Relaxed surfaces of BeSe (P63mc)

Miller indices refer to the conventional cell with roughly a = 3.6 Å, c = 6.0 Å. A slab's termination, or an adsorbate's site, needn't be the most stable one. Unless it was free, the lattice is the bulk crystal's, which may come from another functional.

A (11-20) slab (14 Be and 14 Se atoms), relaxed in r2SCAN+rVV10:
28
Lattice="5.9953 0 0 0 6.2998 0 0 0 24.8116" pbc="T T F"
Se 5.223 2.052 6.861
Se 2.226 4.247 6.861
Be 3.184 2.413 7.386
Be 0.186 3.887 7.386
Be 5.953 1.079 8.713
Be 2.955 5.22 8.713
Se 2.212 1.04 8.767
Se 5.21 5.26 8.767
Be 2.967 2.097 10.602
Se 5.21 2.097 10.586
Se 2.213 4.202 10.586
Be 5.964 4.203 10.602
Se 2.209 1.044 12.406
Be 5.963 1.055 12.406
Be 2.966 5.245 12.406
Se 5.206 5.255 12.406
Be 2.967 2.097 14.209
Se 5.21 2.097 14.226
Se 2.213 4.202 14.226
Be 5.964 4.203 14.209
Se 2.212 1.04 16.044
Se 5.21 5.26 16.044
Be 5.953 1.079 16.098
Be 2.955 5.22 16.098
Be 3.184 2.413 17.426
Be 0.186 3.887 17.426
Se 5.223 2.052 17.95
Se 2.226 4.247 17.95

A (21-30) slab (18 Be and 18 Se atoms), relaxed in r2SCAN+rVV10:
36
Lattice="5.9953 0 0 0 9.6231 0 0 0 23.8212" pbc="T T F"
Se 2.229 7.594 6.864
Se 5.218 5.441 7.272
Be 0.2 7.33 7.444
Be 3.178 5.892 7.727
Se 2.24 1.413 8.025
Se 5.187 8.943 8.52
Be 2.892 8.977 8.476
Be 0.229 1.219 8.595
Se 2.208 4.791 9.334
Be 5.951 4.826 9.266
Be 2.946 2.685 9.668
Se 5.202 2.754 9.722
Se 2.204 8.246 10.516
Be 5.957 8.24 10.553
Be 2.954 6.183 10.933
Se 5.2 6.177 10.911
Se 2.204 2.06 11.702
Be 5.955 2.07 11.731
Se 5.201 0.002 12.119
Be 2.957 9.615 12.091
Se 2.202 5.508 12.911
Be 5.952 5.502 12.888
Be 2.96 3.445 13.268
Se 5.201 3.439 13.305
Se 2.205 8.931 14.099
Be 5.943 9 14.153
Se 5.206 6.895 14.488
Be 2.954 6.859 14.555
Be 3.226 0.843 15.226
Se 2.19 2.742 15.301
Be 5.89 2.709 15.345
Se 5.238 0.649 15.796
Be 0.18 5.793 16.095
Be 3.198 4.355 16.377
Se 2.221 6.244 16.549
Se 5.226 4.092 16.958

A (10-10) slab (10 Be and 10 Se atoms), relaxed in r2SCAN+rVV10:
20
Lattice="3.6372 0 0 0 5.9953 0 0 0 27.5495" pbc="T T F"
Se 1.819 2.27 6.857
Be 1.819 0.267 7.446
Be 0 2.9 7.944
Se 0 5.206 7.988
Se 0 2.22 10.106
Be 0 5.982 10.134
Be 1.819 2.96 11.152
Se 1.819 5.208 11.156
Se 1.819 2.213 13.254
Be 1.819 5.97 13.255
Be 0 2.972 14.294
Se 0 5.21 14.295
Se 0 2.21 16.393
Be 0 5.958 16.398
Be 1.819 2.984 17.416
Se 1.819 5.218 17.443
Se 1.819 2.209 19.562
Be 1.819 5.897 19.605
Be 0 3.265 20.103
Se 0 5.268 20.693

A (10-10) slab (14 Be and 14 Se atoms), relaxed in r2SCAN+rVV10 with the first 8 atoms held:
28
Lattice="3.6372 0 0 0 5.9953 0 0 0 33.8493" pbc="T T F"
Be 0 2.998 14.3
Se 0 5.239 14.3
Be 0 0 16.4
Se 0 2.242 16.4
Be 1.819 2.998 17.45
Se 1.819 5.239 17.45
Be 1.819 0 19.55
Se 1.819 2.242 19.55
Se 1.819 2.302 6.861
Be 1.819 0.299 7.451
Be 0 2.931 7.948
Se 0 5.237 7.993
Be 0 0.016 10.138
Se 0 2.25 10.11
Be 1.819 2.989 11.155
Se 1.819 5.237 11.162
Be 1.819 0.005 13.26
Se 1.819 2.242 13.258
Be 0 3.003 20.59
Se 0 5.24 20.592
Se 0 2.239 22.688
Be 0 5.986 22.694
Be 1.819 3.013 23.711
Se 1.819 5.247 23.739
Se 1.819 2.239 25.856
Be 1.819 5.928 25.901
Be 0 3.296 26.398
Se 0 5.299 26.988

A (11-20) slab (20 Be and 20 Se atoms), relaxed in r2SCAN+rVV10 with the first 16 atoms held:
40
Lattice="5.9953 0 0 0 6.2998 0 0 0 30.2673" pbc="T T F"
Be 0 1.05 12.406
Se 2.242 1.05 12.406
Be 2.998 5.25 12.406
Se 5.239 5.25 12.406
Be 2.998 2.1 14.224
Se 5.239 2.1 14.224
Be 0 4.2 14.224
Se 2.242 4.2 14.224
Be 0 1.05 16.043
Se 2.242 1.05 16.043
Be 2.998 5.25 16.043
Se 5.239 5.25 16.043
Be 2.998 2.1 17.862
Se 5.239 2.1 17.862
Be 0 4.2 17.862
Se 2.242 4.2 17.862
Se 5.256 2.052 6.862
Se 2.259 4.248 6.862
Be 3.217 2.413 7.386
Be 0.219 3.887 7.386
Be 5.985 1.078 8.714
Be 2.988 5.222 8.714
Se 2.245 1.041 8.768
Se 5.242 5.259 8.768
Be 3 2.1 10.602
Se 5.244 2.096 10.586
Be 0.002 4.2 10.602
Se 2.246 4.204 10.586
Be 0.002 1.05 19.665
Se 2.246 1.054 19.681
Be 3 5.249 19.665
Se 5.244 5.246 19.681
Se 5.242 2.109 21.5
Se 2.245 4.19 21.5
Be 2.988 2.072 21.554
Be 5.985 4.228 21.554
Be 0.219 0.737 22.881
Be 3.217 5.563 22.881
Se 2.259 1.098 23.405
Se 5.256 5.202 23.405

A (21-30) slab (28 Be and 28 Se atoms), relaxed in r2SCAN+rVV10 with the first 20 atoms held:
56
Lattice="5.9953 0 0 0 9.6231 0 0 0 29.774" pbc="T T F"
Be 2.998 0 12.109
Se 5.239 0 12.109
Be 0 5.499 12.903
Se 2.242 5.499 12.903
Be 2.998 3.437 13.3
Se 5.239 3.437 13.3
Be 0 8.936 14.093
Se 2.242 8.936 14.093
Be 2.998 6.874 14.49
Se 5.239 6.874 14.49
Be 0 2.749 15.284
Se 2.242 2.749 15.284
Be 2.998 0.687 15.681
Se 5.239 0.687 15.681
Be 0 6.186 16.474
Se 2.242 6.186 16.474
Be 2.998 4.124 16.871
Se 5.239 4.124 16.871
Be 0 0 17.665
Se 2.242 0 17.665
Se 2.272 7.594 6.867
Se 5.261 5.439 7.277
Be 0.244 7.328 7.445
Be 3.22 5.891 7.729
Se 2.284 1.413 8.03
Se 5.23 8.94 8.52
Be 2.933 8.976 8.481
Be 0.272 1.217 8.595
Se 2.251 4.79 9.336
Be 5.994 4.825 9.272
Be 2.987 2.684 9.676
Se 5.246 2.752 9.726
Be 0.007 8.234 10.548
Se 2.247 8.25 10.522
Be 2.997 6.186 10.931
Se 5.243 6.174 10.919
Be 0.012 2.066 11.728
Se 2.25 2.063 11.711
Be 3.009 7.557 18.046
Se 5.247 7.56 18.063
Be 5.995 3.437 18.843
Se 2.245 3.449 18.855
Be 3.005 1.389 19.226
Se 5.245 1.373 19.252
Se 2.248 6.871 20.048
Be 5.985 6.939 20.098
Se 5.248 4.833 20.438
Be 2.997 4.799 20.502
Be 3.269 8.406 21.179
Be 5.931 0.647 21.293
Se 2.232 0.683 21.254
Se 5.281 8.21 21.744
Be 0.222 3.732 22.045
Be 3.242 2.295 22.329
Se 2.263 4.184 22.497
Se 5.27 2.029 22.907
